Relaxed structures: P21/m HfTe3(001) on Fm-3m Au(100)

3 cells of HfTe3(001) on 8 of Au(100), with [100] along [011]; the film is strained by −1.4% and −1.5% in the plane and +1.1% along its normal. The learned potential PET-MAD placed the film on the substrate, for up to three pairs of terminations. DFT then relaxed up to 6 Å on each side of the interface, with the rest of the substrate held and the rest of the film rigid, and the same atoms of each slab alone.

The interface (48 Au, 12 Hf and 36 Te atoms), relaxed in r2SCAN+rVV10:
96
Lattice="5.8147 0 0 0 11.6294 0 0 0 43.2" pbc="T T F"
Au 1.456 1.448 6.683
Au 4.364 1.448 6.683
Au 1.456 4.355 6.683
Au 4.364 4.355 6.683
Au 1.456 7.262 6.683
Au 4.364 7.262 6.683
Au 1.456 10.17 6.683
Au 4.364 10.17 6.683
Au 0.001 2.9 8.72
Au 2.908 2.9 8.72
Au 0.001 5.807 8.72
Au 2.908 5.807 8.72
Au 0.001 8.715 8.72
Au 2.908 8.715 8.72
Au 0.001 11.622 8.72
Au 2.908 11.622 8.72
Au 1.46 1.457 10.788
Au 4.368 1.457 10.788
Au 1.46 4.364 10.788
Au 4.368 4.364 10.788
Au 1.46 7.271 10.788
Au 4.368 7.271 10.788
Au 1.46 10.179 10.788
Au 4.368 10.179 10.788
Au 0.005 2.899 12.811
Au 2.912 2.9 12.811
Au 0.005 5.834 12.812
Au 2.912 5.834 12.812
Au 0.005 8.739 12.837
Au 2.911 8.739 12.837
Au 0.005 11.623 12.837
Au 2.911 11.623 12.837
Au 1.456 4.368 14.815
Au 4.363 4.368 14.823
Au 1.455 1.454 14.868
Au 4.362 1.46 14.871
Au 1.455 7.282 14.869
Au 4.362 7.276 14.872
Au 1.454 10.183 14.92
Au 4.362 10.183 14.916
Au 2.906 0.027 16.927
Au 5.813 0.027 16.927
Au 0.007 2.926 16.868
Au 2.9 2.926 16.868
Au 0.007 5.811 16.869
Au 2.901 5.811 16.869
Au 2.906 8.711 16.927
Au 5.813 8.711 16.927
Te 2.904 4.376 19.51
Te 5.802 4.377 19.51
Te 2.903 0.471 19.646
Te 5.802 0.471 19.646
Te 2.902 8.28 19.647
Te 5.802 8.281 19.647
Hf 4.353 2.451 21.254
Hf 4.352 6.301 21.255
Hf 4.352 10.191 21.326
Te 1.443 2.449 22.421
Te 1.443 6.303 22.422
Te 1.443 10.191 22.465
Te 4.352 4.376 23.433
Te 4.353 0.527 23.452
Te 4.352 8.226 23.452
Hf 1.443 0.499 24.623
Hf 1.443 4.375 24.623
Hf 1.443 8.252 24.623
Te 2.87 2.399 26.292
Te 0.035 2.48 26.325
Te 2.87 6.275 26.292
Te 0.035 6.356 26.325
Te 0.035 10.233 26.325
Te 2.87 10.152 26.292
Te 4.357 0.469 29.719
Te 4.357 4.346 29.719
Te 4.357 8.222 29.719
Te 1.531 0.523 29.767
Te 1.531 4.399 29.767
Te 1.531 8.276 29.767
Hf 2.958 2.431 31.429
Hf 2.958 6.307 31.429
Hf 2.958 10.184 31.429
Te 0.048 2.439 32.602
Te 0.048 6.316 32.602
Te 0.048 10.192 32.602
Te 2.958 0.494 33.625
Te 2.958 4.371 33.625
Te 2.958 8.247 33.625
Hf 0.046 0.498 34.805
Hf 0.046 4.375 34.805
Hf 0.046 8.251 34.805
Te 1.474 2.43 36.481
Te 4.444 2.445 36.489
Te 1.474 6.307 36.481
Te 4.444 6.322 36.489
Te 1.474 10.183 36.481
Te 4.444 10.198 36.489

The strained slab of P21/m HfTe3(001) alone (12 Hf and 36 Te atoms), relaxed in r2SCAN+rVV10:
48
Lattice="5.8147 0 0 0 11.6294 0 0 0 30.24" pbc="T T F"
Te 2.946 0.501 6.636
Te 5.738 0.5 6.635
Te 2.946 4.378 6.636
Te 5.738 4.376 6.635
Te 2.946 8.254 6.636
Te 5.738 8.253 6.635
Hf 4.342 2.438 8.362
Hf 4.342 6.315 8.362
Hf 4.342 10.191 8.362
Te 1.433 2.439 9.524
Te 1.433 6.315 9.524
Te 1.433 10.192 9.524
Te 4.342 0.5 10.543
Te 4.342 4.377 10.543
Te 4.342 8.253 10.543
Hf 1.433 0.5 11.715
Hf 1.433 4.376 11.715
Hf 1.433 8.253 11.715
Te 2.859 2.4 13.383
Te 0.025 2.481 13.417
Te 2.859 6.276 13.383
Te 0.025 6.358 13.417
Te 0.025 10.234 13.417
Te 2.859 10.153 13.383
Te 4.346 0.47 16.811
Te 4.346 4.347 16.811
Te 4.346 8.223 16.811
Te 1.521 0.524 16.858
Te 1.521 4.4 16.858
Te 1.521 8.277 16.858
Hf 2.947 2.432 18.521
Hf 2.947 6.309 18.521
Hf 2.947 10.185 18.521
Te 0.038 2.44 19.694
Te 0.038 6.317 19.694
Te 0.038 10.193 19.694
Te 2.947 0.495 20.717
Te 2.947 4.372 20.717
Te 2.947 8.248 20.717
Hf 0.036 0.5 21.897
Hf 0.036 4.376 21.897
Hf 0.036 8.252 21.897
Te 1.463 2.432 23.573
Te 4.434 2.446 23.58
Te 1.463 6.308 23.573
Te 4.434 6.323 23.58
Te 1.463 10.184 23.573
Te 4.434 10.199 23.58
